Relaxed structures: Pnma Pt3Ge2(100) on Fm-3m Au(110)

2 cells of Pt3Ge2(100) on 9 of Au(110), with [001] along [1-11]; the film is strained by +3.5% and −0.2% in the plane and −1.5% along its normal. The learned potential PET-MAD placed the film on the substrate, for up to three pairs of terminations. DFT then relaxed up to 6 Å on each side of the interface, with the rest of the substrate held and the rest of the film rigid, and the same atoms of each slab alone.

The interface (72 Au, 32 Ge and 48 Pt atoms), relaxed in r2SCAN+rVV10:
152
Lattice="-5.8147 4.1116 0 -8.722 -12.3348 0 0 0 35.84" pbc="T T F"
Au -10.17 -10.283 6.76
Au -13.077 -6.171 6.76
Au -10.17 -6.171 6.76
Au -7.262 -6.171 6.76
Au -10.17 -2.059 6.76
Au -7.262 -2.059 6.76
Au -4.355 -2.059 6.76
Au -7.262 2.052 6.76
Au -4.355 2.052 6.76
Au -11.625 -8.227 8.019
Au -8.717 -8.227 8.019
Au -11.625 -4.115 8.019
Au -8.717 -4.115 8.019
Au -5.81 -4.115 8.019
Au -8.717 -0.004 8.019
Au -5.81 -0.004 8.019
Au -2.903 -0.004 8.019
Au -5.81 4.108 8.019
Au -10.172 -10.28 9.603
Au -13.079 -6.169 9.603
Au -10.172 -6.169 9.603
Au -7.264 -6.169 9.603
Au -10.172 -2.057 9.603
Au -7.264 -2.057 9.603
Au -4.357 -2.057 9.603
Au -7.264 2.054 9.603
Au -4.357 2.054 9.603
Au -11.628 -8.223 11.017
Au -8.72 -8.223 11.017
Au -11.628 -4.111 11.017
Au -8.72 -4.111 11.017
Au -5.813 -4.111 11.017
Au -8.72 0.001 11.017
Au -5.813 0.001 11.017
Au -2.906 0.001 11.017
Au -5.813 4.112 11.017
Au -7.262 -10.262 12.447
Au -10.158 -2.095 12.399
Au -1.476 -2.033 12.439
Au -10.228 -10.252 12.523
Au -10.145 -6.192 12.51
Au -7.217 -6.225 12.475
Au -4.389 2.03 12.485
Au -7.246 -2.097 12.563
Au -4.382 -1.999 12.559
Au -8.704 0.023 13.768
Au -0.099 0.041 13.812
Au -8.75 -8.282 13.932
Au -11.654 -8.193 13.908
Au -5.745 -4.104 13.941
Au -8.589 -4.264 13.952
Au -11.514 -4.228 14.005
Au -5.853 -0.05 14.004
Au -2.988 0.093 14.034
Au -9.888 -2.162 15.11
Au -7.289 -10.302 15.276
Au -7.215 -6.386 15.318
Au -1.644 -2.007 15.275
Au -4.468 2.204 15.361
Au -10.151 -6.304 15.545
Au -10.325 -10.018 15.634
Au -7.127 -2.398 15.826
Au -4.429 -1.912 15.774
Au -8.672 -0.108 16.479
Au -0.334 0.019 16.551
Au -5.564 -4.642 16.749
Au -5.984 0.361 16.837
Au -8.308 -8.444 16.908
Au -11.979 -8.021 16.902
Au -8.564 -4.548 16.955
Au -11.177 -3.527 17.025
Au -3.071 0.307 16.99
Pt -9.702 -6.773 18.388
Pt -10.773 -9.762 18.573
Pt -12.229 -5.396 18.636
Pt -4.786 -1.258 18.599
Pt -6.799 -3.313 18.684
Pt -9.536 -1.491 18.676
Pt -7.922 1.012 18.765
Pt -13.865 -7.622 18.915
Ge -8.118 -5.269 19.511
Ge -3.518 0.694 19.513
Ge -11.012 -3.339 19.587
Ge -6.484 2.798 19.59
Ge -8.663 -9.445 19.68
Ge -4.437 -3.417 19.687
Ge -7.223 -1.178 19.689
Ge -11.539 -7.617 19.755
Pt -7.529 -7.458 20.646
Pt -10.391 -5.477 20.822
Pt -5.816 -5.241 20.751
Pt -8.716 -3.132 20.814
Pt -2.975 -1.46 20.835
Pt -5.819 0.588 20.771
Pt -1.327 0.9 20.822
Pt -4.133 2.804 20.774
Pt -8.804 -9.4 22.228
Pt -4.502 -3.297 22.235
Pt -7.169 -1.34 22.249
Pt -11.46 -7.623 22.264
Ge -14.065 -7.857 22.648
Ge -11.333 -10.17 22.748
Ge -9.012 -6.828 22.697
Ge -12.096 -5.036 22.681
Ge -6.998 -3.953 22.685
Ge -9.758 -1.681 22.678
Ge -4.658 -0.685 22.702
Ge -7.715 1.157 22.664
Pt -6.42 -6.561 23.09
Pt -9.585 -4.287 23.124
Pt -2.023 -0.373 23.124
Pt -5.221 1.886 23.132
Pt -9.555 -10.699 24.593
Pt -12.481 -8.618 24.614
Pt -7.896 -8.346 24.596
Pt -10.821 -6.278 24.605
Pt -5.194 -4.531 24.593
Pt -8.12 -2.451 24.614
Pt -3.535 -2.179 24.596
Pt -6.46 -0.11 24.605
Ge -6.542 -6.44 25.617
Ge -9.461 -4.372 25.648
Ge -2.18 -0.273 25.617
Ge -5.1 1.795 25.648
Ge -10.172 -8.496 25.788
Ge -13.103 -6.42 25.811
Ge -5.811 -2.328 25.788
Ge -8.742 -0.253 25.811
Pt -8.847 -6.606 26.758
Pt -11.768 -4.543 26.764
Pt -7.147 -4.206 26.757
Pt -10.071 -2.135 26.766
Pt -4.486 -0.439 26.758
Pt -7.407 1.625 26.764
Pt -2.786 1.962 26.757
Pt -5.71 4.032 26.766
Pt -7.495 -10.385 28.379
Pt -9.937 -8.66 28.364
Pt -3.134 -4.217 28.379
Pt -5.576 -2.492 28.364
Ge -12.6 -8.842 28.594
Ge -10.65 -6.081 28.596
Ge -8.239 -2.674 28.594
Ge -6.289 0.086 28.596
Ge -9.96 -11.264 28.698
Ge -7.485 -7.765 28.699
Ge -5.599 -5.097 28.698
Ge -3.124 -1.597 28.699
Pt -8.248 -5.227 29.036
Pt -10.654 -3.526 29.037
Pt -3.887 0.94 29.036
Pt -6.293 2.641 29.037

The strained slab of Pnma Pt3Ge2(100) alone (32 Ge and 48 Pt atoms), relaxed in r2SCAN+rVV10:
80
Lattice="-5.8147 4.1116 0 -8.722 -12.3348 0 0 0 24" pbc="T T F"
Pt -11.005 -9.676 6.914
Pt -13.906 -7.62 6.919
Pt -9.383 -7.352 6.915
Pt -12.26 -5.322 6.919
Pt -6.65 -3.505 6.915
Pt -9.538 -1.457 6.918
Pt -5.016 -1.19 6.914
Pt -7.904 0.85 6.92
Ge -8.008 -5.435 7.583
Ge -10.909 -3.383 7.589
Ge -3.645 0.731 7.582
Ge -6.551 2.787 7.59
Ge -8.729 -9.54 7.747
Ge -4.373 -3.379 7.747
Ge -11.641 -7.503 7.781
Ge -7.275 -1.329 7.781
Pt -7.352 -7.601 8.878
Pt -10.262 -5.543 8.909
Pt -5.746 -5.328 8.885
Pt -8.66 -3.279 8.901
Pt -2.993 -1.433 8.881
Pt -5.9 0.624 8.906
Pt -1.386 0.841 8.888
Pt -4.299 2.887 8.898
Pt -8.776 -9.515 10.283
Pt -11.6 -7.527 10.305
Pt -4.416 -3.348 10.283
Pt -7.238 -1.359 10.305
Ge -11.294 -10.088 10.783
Ge -14.146 -7.95 10.753
Ge -9.076 -6.954 10.777
Ge -12.047 -4.979 10.754
Ge -6.933 -3.922 10.781
Ge -9.786 -1.781 10.754
Ge -4.717 -0.787 10.779
Ge -7.685 1.189 10.753
Pt -6.506 -6.502 11.2
Pt -9.504 -4.374 11.227
Pt -2.147 -0.333 11.201
Pt -5.139 1.791 11.226
Pt -9.557 -10.732 12.668
Pt -12.484 -8.652 12.69
Pt -7.898 -8.38 12.672
Pt -10.823 -6.311 12.681
Pt -5.197 -4.565 12.668
Pt -8.123 -2.484 12.69
Pt -3.537 -2.212 12.672
Pt -6.462 -0.144 12.681
Ge -6.544 -6.474 13.693
Ge -9.464 -4.406 13.724
Ge -2.183 -0.306 13.693
Ge -5.103 1.762 13.724
Ge -10.175 -8.529 13.864
Ge -13.106 -6.454 13.886
Ge -5.813 -2.362 13.864
Ge -8.745 -0.286 13.886
Pt -8.85 -6.639 14.833
Pt -11.771 -4.576 14.84
Pt -7.15 -4.239 14.833
Pt -10.074 -2.169 14.842
Pt -4.489 -0.472 14.833
Pt -7.41 1.591 14.84
Pt -2.789 1.928 14.833
Pt -5.713 3.999 14.842
Pt -9.94 -8.693 16.439
Pt -5.579 -2.526 16.439
Pt -7.498 -10.418 16.455
Pt -3.137 -4.251 16.455
Ge -12.603 -8.875 16.67
Ge -10.653 -6.115 16.672
Ge -8.242 -2.708 16.67
Ge -6.292 0.053 16.672
Ge -9.963 -11.297 16.774
Ge -7.488 -7.798 16.774
Ge -5.602 -5.13 16.774
Ge -3.127 -1.631 16.774
Pt -8.251 -5.261 17.112
Pt -10.657 -3.56 17.113
Pt -3.89 0.907 17.112
Pt -6.296 2.608 17.113

The interface (72 Au, 32 Ge and 48 Pt atoms), relaxed in r2SCAN+rVV10:
152
Lattice="-5.8147 4.1116 0 -8.722 -12.3348 0 0 0 35.84" pbc="T T F"
Au -10.17 -10.283 6.838
Au -13.077 -6.171 6.838
Au -10.17 -6.171 6.838
Au -7.262 -6.171 6.838
Au -10.17 -2.059 6.838
Au -7.262 -2.059 6.838
Au -4.355 -2.059 6.838
Au -7.262 2.052 6.838
Au -4.355 2.052 6.838
Au -11.625 -8.227 8.097
Au -8.717 -8.227 8.097
Au -11.625 -4.115 8.097
Au -8.717 -4.115 8.097
Au -5.81 -4.115 8.097
Au -8.717 -0.004 8.097
Au -5.81 -0.004 8.097
Au -2.903 -0.004 8.097
Au -5.81 4.108 8.097
Au -10.172 -10.28 9.681
Au -13.079 -6.169 9.681
Au -10.172 -6.169 9.681
Au -7.264 -6.169 9.681
Au -10.172 -2.057 9.681
Au -7.264 -2.057 9.681
Au -4.357 -2.057 9.681
Au -7.264 2.054 9.681
Au -4.357 2.054 9.681
Au -11.628 -8.223 11.095
Au -8.72 -8.223 11.095
Au -11.628 -4.111 11.095
Au -8.72 -4.111 11.095
Au -5.813 -4.111 11.095
Au -8.72 0.001 11.095
Au -5.813 0.001 11.095
Au -2.906 0.001 11.095
Au -5.813 4.112 11.095
Au -10.146 -10.304 12.504
Au -10.165 -6.149 12.501
Au -7.289 -2.042 12.54
Au -4.346 2.034 12.53
Au -13.065 -6.169 12.564
Au -4.36 -6.155 12.56
Au -7.261 -6.141 12.594
Au -1.481 -2.069 12.582
Au -4.366 -2.048 12.6
Au -11.6 -8.285 13.947
Au -8.676 -8.23 13.974
Au -5.832 -8.188 14.021
Au -8.694 -4.082 14.025
Au -5.809 -4.068 14.001
Au -2.94 -4.05 14.044
Au -5.814 0.021 13.97
Au -2.903 -0.032 14.004
Au -5.803 4.034 13.964
Au -10.058 -10.294 15.322
Au -10.169 -6.153 15.277
Au -12.943 -6.326 15.44
Au -4.449 -6.163 15.424
Au -7.232 -1.965 15.398
Au -4.311 1.986 15.424
Au -7.372 -6.238 15.615
Au -1.534 -2.031 15.575
Au -4.342 -1.947 15.715
Au -8.562 -8.586 16.831
Au -14.365 -8.34 16.801
Au -5.884 -4.157 16.817
Au -5.928 0.075 16.837
Au -11.491 -8.358 16.875
Au -3.054 -4.241 16.939
Au -8.64 -3.786 16.889
Au -2.65 0.297 16.9
Au -11.52 -4.22 17.042
Pt -9.567 -6.244 17.882
Pt -7.409 1.731 18.535
Pt -4.203 -0.929 18.701
Ge -5.699 -5.991 18.764
Ge -8.674 -9.813 19.085
Pt -9.054 -1.975 19.141
Ge -6.688 -1.165 19.083
Ge -4.894 1.653 19.082
Pt -11.249 -9.825 19.234
Pt -7.443 -7.606 19.174
Ge -3.996 -3.346 19.23
Ge -11.171 -7.261 19.31
Ge -1.669 0.003 19.274
Pt -13.599 -7.999 19.394
Ge -9.093 -4.46 19.388
Pt -6.597 -3.727 19.465
Pt -12.466 -5.902 20.936
Pt -10.835 -3.51 20.877
Pt -8.051 0.094 20.889
Pt -9.495 -8.2 20.958
Pt -3.449 0.475 21.022
Pt -6.376 2.513 21.021
Pt -7.871 -5.738 21.115
Pt -5.16 -1.878 21.094
Ge -9.395 -1.746 21.918
Ge -10.874 -9.975 21.998
Ge -13.712 -7.898 21.972
Ge -6.52 -3.807 22.015
Ge -7.219 -7.91 22.137
Ge -10.191 -5.819 22.083
Ge -2.835 -1.775 22.104
Ge -5.78 0.328 22.131
Pt -11.436 -7.775 23.147
Pt -8.811 -3.917 23.144
Pt -4.22 -3.67 23.142
Pt -8.552 -9.876 23.152
Pt -5.842 -5.973 23.158
Pt -7.14 -1.605 23.16
Pt -1.473 0.168 23.152
Pt -4.418 2.251 23.154
Pt -7.148 -7.962 24.591
Pt -10.193 -5.804 24.616
Pt -2.787 -1.794 24.591
Pt -5.832 0.363 24.616
Ge -9.715 -8.367 25.052
Ge -12.703 -6.421 25.09
Ge -7.62 -5.401 25.051
Ge -10.448 -3.231 25.084
Ge -5.354 -2.2 25.052
Ge -8.342 -0.253 25.09
Ge -3.259 0.766 25.051
Ge -6.088 2.936 25.084
Pt -9.449 -10.96 25.526
Pt -5.088 -4.793 25.526
Pt -12.265 -8.971 25.553
Pt -7.904 -2.804 25.553
Pt -8.03 -9.038 26.933
Pt -6.425 -6.771 26.932
Pt -3.668 -2.871 26.933
Pt -2.064 -0.604 26.932
Pt -10.905 -7.009 26.951
Pt -9.299 -4.738 26.953
Pt -6.544 -0.841 26.951
Pt -4.938 1.43 26.953
Ge -9.393 -10.993 28.067
Ge -12.293 -8.942 28.103
Ge -5.032 -4.825 28.067
Ge -7.931 -2.775 28.103
Ge -8.661 -6.886 28.303
Ge -11.574 -4.828 28.251
Ge -4.3 -0.719 28.303
Ge -7.213 1.34 28.251
Pt -10.014 -8.814 28.941
Pt -12.936 -6.743 28.917
Pt -7.294 -4.966 28.933
Pt -10.222 -2.902 28.908
Pt -5.653 -2.647 28.941
Pt -8.575 -0.575 28.917
Pt -2.933 1.201 28.933
Pt -5.861 3.265 28.908

The strained slab of Pnma Pt3Ge2(100) alone (32 Ge and 48 Pt atoms), relaxed in r2SCAN+rVV10:
80
Lattice="-5.8147 4.1116 0 -8.722 -12.3348 0 0 0 24" pbc="T T F"
Ge -4.984 -1.715 6.733
Pt -8.451 -7.062 7.001
Pt -11.74 -4.605 7.004
Ge -9.242 -4.612 7.142
Ge -8.515 -0.943 7.104
Ge -8.36 -9.598 7.241
Ge -4.652 1.937 7.219
Ge -11.094 -7.139 7.288
Ge -6.098 -6.258 7.277
Pt -4.893 -4.147 7.346
Ge -1.539 0.146 7.326
Pt -6.297 0.173 7.409
Pt -11.033 -9.701 7.587
Pt -2.741 -2.022 7.551
Pt -13.582 -7.992 7.671
Pt -7.49 -3.047 7.816
Pt -3.419 0.493 9.136
Pt -7.869 -5.556 9.218
Pt -9.505 -8.033 9.281
Pt -12.422 -5.979 9.261
Pt -10.673 -3.544 9.272
Pt -5.169 -1.867 9.284
Pt -6.35 2.465 9.257
Pt -8.132 0.114 9.412
Ge -10.854 -9.961 10.191
Ge -13.742 -7.923 10.208
Ge -6.521 -3.733 10.186
Ge -7.202 -7.846 10.317
Ge -9.427 -1.739 10.284
Ge -2.878 -1.71 10.324
Ge -10.151 -5.817 10.364
Ge -5.756 0.288 10.356
Pt -8.572 -9.832 11.384
Pt -11.479 -7.779 11.406
Pt -5.91 -5.943 11.395
Pt -8.761 -3.933 11.427
Pt -4.255 -3.626 11.423
Pt -7.132 -1.596 11.449
Pt -1.477 0.175 11.369
Pt -4.392 2.221 11.393
Pt -7.139 -7.964 12.832
Pt -2.778 -1.796 12.832
Pt -10.184 -5.807 12.857
Pt -5.823 0.361 12.857
Ge -9.707 -8.369 13.293
Ge -12.695 -6.423 13.331
Ge -7.611 -5.403 13.292
Ge -10.44 -3.234 13.325
Ge -5.346 -2.202 13.293
Ge -8.334 -0.256 13.331
Ge -3.25 0.764 13.292
Ge -6.079 2.934 13.325
Pt -9.44 -10.962 13.767
Pt -12.257 -8.973 13.794
Pt -5.08 -4.795 13.767
Pt -7.896 -2.806 13.794
Pt -8.021 -9.04 15.174
Pt -10.896 -7.011 15.192
Pt -6.416 -6.773 15.173
Pt -9.29 -4.74 15.194
Pt -3.66 -2.873 15.174
Pt -6.535 -0.844 15.192
Pt -2.055 -0.606 15.173
Pt -4.929 1.427 15.194
Ge -9.384 -10.995 16.307
Ge -12.284 -8.944 16.344
Ge -5.023 -4.828 16.307
Ge -7.923 -2.777 16.344
Ge -8.653 -6.888 16.544
Ge -11.565 -4.83 16.492
Ge -4.292 -0.721 16.544
Ge -7.204 1.337 16.492
Pt -10.213 -2.904 17.149
Pt -5.852 3.263 17.149
Pt -10.005 -8.816 17.182
Pt -12.928 -6.745 17.158
Pt -7.286 -4.968 17.174
Pt -5.644 -2.649 17.182
Pt -8.567 -0.578 17.158
Pt -2.925 1.199 17.174
